Relaxed surfaces of CsAg (Pm-3m)

Miller indices refer to the conventional cell with roughly a = 4.4 Å. A slab's termination, or an adsorbate's site, needn't be the most stable one. Unless it was free, the lattice is the bulk crystal's, which may come from another functional.

A (110) slab (3 Ag and 3 Cs atoms), relaxed in r2SCAN:
6
Lattice="4.4349 0 0 0 6.2719 0 0 0 22.6519" pbc="T T F"
Cs 0 0 8.168
Ag 2.217 3.136 8.287
Ag 2.217 0 11.326
Cs 0 3.136 11.326
Ag 2.217 3.136 14.365
Cs 0 0 14.484

A (110) slab with H2O added as an adsorbate (6 Ag, 6 Cs, 2 H and 1 O atoms), relaxed in r2SCAN with the first 8 atoms held:
15
Lattice="4.4349 6.2719 0 -4.4349 6.2719 0 0 0 22.6519" pbc="T T F"
Cs 0 0 6.918
Cs 0 6.272 6.918
Ag -2.217 3.136 7.037
Ag 2.217 3.136 7.037
Cs 0 3.136 10.076
Ag -2.217 6.272 10.076
Ag 2.217 6.272 10.076
Cs 0 9.408 10.076
Ag -2.218 8.057 12.43
Ag 2.218 8.707 12.948
Cs 0.115 5.552 13.314
Cs -0.117 11.823 13.315
H 2.216 3.239 14.301
O 2.215 3.964 14.991
H 2.215 3.485 15.826

A (110) slab with H2O added as an adsorbate (6 Ag, 6 Cs, 2 H and 1 O atoms), relaxed in r2SCAN with the first 8 atoms held:
15
Lattice="4.4349 6.2719 0 -4.4349 6.2719 0 0 0 22.6519" pbc="T T F"
Cs 0 0 6.918
Cs 0 6.272 6.918
Ag -2.217 3.136 7.037
Ag 2.217 3.136 7.037
Cs 0 3.136 10.076
Ag -2.217 6.272 10.076
Ag 2.217 6.272 10.076
Cs 0 9.408 10.076
Ag -2.149 9.469 13.03
Ag 2.146 9.47 13.027
Cs -0.002 0.001 13.343
Cs -0.001 6.302 13.298
H -0.764 2.71 14.934
H 0.758 2.709 14.935
O -0.004 2.322 15.409

A (110) slab with H2O added as an adsorbate (6 Ag, 6 Cs, 2 H and 1 O atoms), relaxed in r2SCAN with the first 8 atoms held:
15
Lattice="4.4349 6.2719 0 -4.4349 6.2719 0 0 0 22.6519" pbc="T T F"
Cs 0 0 6.918
Cs 0 6.272 6.918
Ag -2.217 3.136 7.037
Ag 2.217 3.136 7.037
Cs 0 3.136 10.076
Ag -2.217 6.272 10.076
Ag 2.217 6.272 10.076
Cs 0 9.408 10.076
Ag -1.494 3.393 13.262
Cs -0.113 12.229 13.336
Ag 1.411 3.163 13.354
Cs 0.004 6.726 13.403
H 2.482 8.155 14.93
O 2.324 7.315 15.433
H 2.479 7.553 16.352

A (110) slab (6 Ag and 6 Cs atoms), relaxed in r2SCAN with the first 8 atoms held:
12
Lattice="4.4349 6.2719 0 -4.4349 6.2719 0 0 0 22.6519" pbc="T T F"
Cs 0 0 6.918
Cs 0 6.272 6.918
Ag -2.217 3.136 7.037
Ag 2.217 3.136 7.037
Cs 0 3.136 10.076
Ag -2.217 6.272 10.076
Ag 2.217 6.272 10.076
Cs 0 9.408 10.076
Ag -1.435 3.182 13.334
Ag 1.499 3.166 13.314
Cs 0.026 6.669 13.304
Cs 0.018 12.204 13.3

A (110) slab with NH3 added as an adsorbate (6 Ag, 6 Cs, 3 H and 1 N atoms), relaxed in r2SCAN with the first 8 atoms held:
16
Lattice="4.4349 6.2719 0 -4.4349 6.2719 0 0 0 22.6519" pbc="T T F"
Cs 0 0 6.918
Cs 0 6.272 6.918
Ag -2.217 3.136 7.037
Ag 2.217 3.136 7.037
Cs 0 3.136 10.076
Ag -2.217 6.272 10.076
Ag 2.217 6.272 10.076
Cs 0 9.408 10.076
Ag 2.256 9.043 12.989
Ag 2.165 3.176 13.158
Cs -4.312 6.147 13.267
Cs -0.135 6.207 13.272
H -2.214 4.164 15.122
N -2.207 4.997 15.724
H -3.008 4.902 16.34
H -1.395 4.894 16.325

A (110) slab (6 Ag and 6 Cs atoms), relaxed in r2SCAN with the first 8 atoms held:
12
Lattice="4.4349 6.2719 0 -4.4349 6.2719 0 0 0 22.6519" pbc="T T F"
Cs 0 0 6.918
Cs 0 6.272 6.918
Ag -2.217 3.136 7.037
Ag 2.217 3.136 7.037
Cs 0 3.136 10.076
Ag -2.217 6.272 10.076
Ag 2.217 6.272 10.076
Cs 0 9.408 10.076
Ag -2.215 9.399 13.091
Ag 2.216 9.405 13.092
Cs 0.001 6.265 13.233
Cs -0.001 12.539 13.233

A (110) slab with NH3 added as an adsorbate (6 Ag, 6 Cs, 3 H and 1 N atoms), relaxed in r2SCAN with the first 8 atoms held:
16
Lattice="4.4349 6.2719 0 -4.4349 6.2719 0 0 0 22.6519" pbc="T T F"
Cs 0 0 6.918
Cs 0 6.272 6.918
Ag -2.217 3.136 7.037
Ag 2.217 3.136 7.037
Cs 0 3.136 10.076
Ag -2.217 6.272 10.076
Ag 2.217 6.272 10.076
Cs 0 9.408 10.076
Ag -1.46 3.13 13.32
Ag 1.492 3.117 13.314
Cs 0.02 6.614 13.269
Cs 0.014 12.106 13.401
H -0.784 1.895 15.77
H 0.811 1.855 15.908
N -0.023 1.305 16.104
H -0.11 1.249 17.112

A (110) slab with NH3 added as an adsorbate (6 Ag, 6 Cs, 3 H and 1 N atoms), relaxed in r2SCAN with the first 8 atoms held:
16
Lattice="4.4349 6.2719 0 -4.4349 6.2719 0 0 0 22.6519" pbc="T T F"
Cs 0 0 6.918
Cs 0 6.272 6.918
Ag -2.217 3.136 7.037
Ag 2.217 3.136 7.037
Cs 0 3.136 10.076
Ag -2.217 6.272 10.076
Ag 2.217 6.272 10.076
Cs 0 9.408 10.076
Ag -1.641 3.363 13.203
Cs -0.24 12.193 13.334
Ag 1.255 3.067 13.444
Cs -0.002 6.668 13.352
H 2.515 8.209 15.281
N 2.411 7.339 15.816
H 3.218 7.297 16.43
H 1.616 7.482 16.431
